Relaxed point defects in CrSi2 (P6222)

Each is one defect in a periodic cell, named by the atoms that it adds and removes. Nearby atoms may have rearranged, and its site needn't be the most stable one. Unless it was free, the lattice is the bulk crystal's, which may come from another functional.

One interstitial H atom (Cr9HSi18, net moment 1 μB), relaxed in r2SCAN with the lattice free:
28
Lattice="0.0054 0 6.3461 6.5901 3.7869 0.0055 0 7.5739 0" pbc="T T T"
H 2.201 8.752 0.009
Si 1.106 3.138 1.075
Si 3.296 4.375 1.075
Cr 5.501 5.633 1.076
Cr 1.108 5.65 1.062
Si 3.313 6.898 1.076
Si 1.006 8.117 1.137
Si 5.502 8.153 1.064
Cr 3.344 9.409 1.085
Si 5.471 10.673 1.072
Si 2.204 2.492 3.182
Cr 4.407 3.768 3.198
Si 2.204 5.016 3.182
Si 6.574 5.033 3.216
Si 0.006 6.286 3.18
Si 4.401 6.286 3.185
Cr 2.204 7.539 3.182
Cr 6.591 7.555 3.172
Si 4.423 8.82 3.154
Si 3.402 8.116 5.228
Cr 1.063 1.835 5.279
Si 3.302 3.138 5.29
Si 1.111 4.375 5.289
Si 5.495 4.366 5.306
Cr 3.3 5.65 5.302
Si 1.094 6.898 5.288
Si 5.527 6.886 5.298
Cr 5.496 9.42 5.294
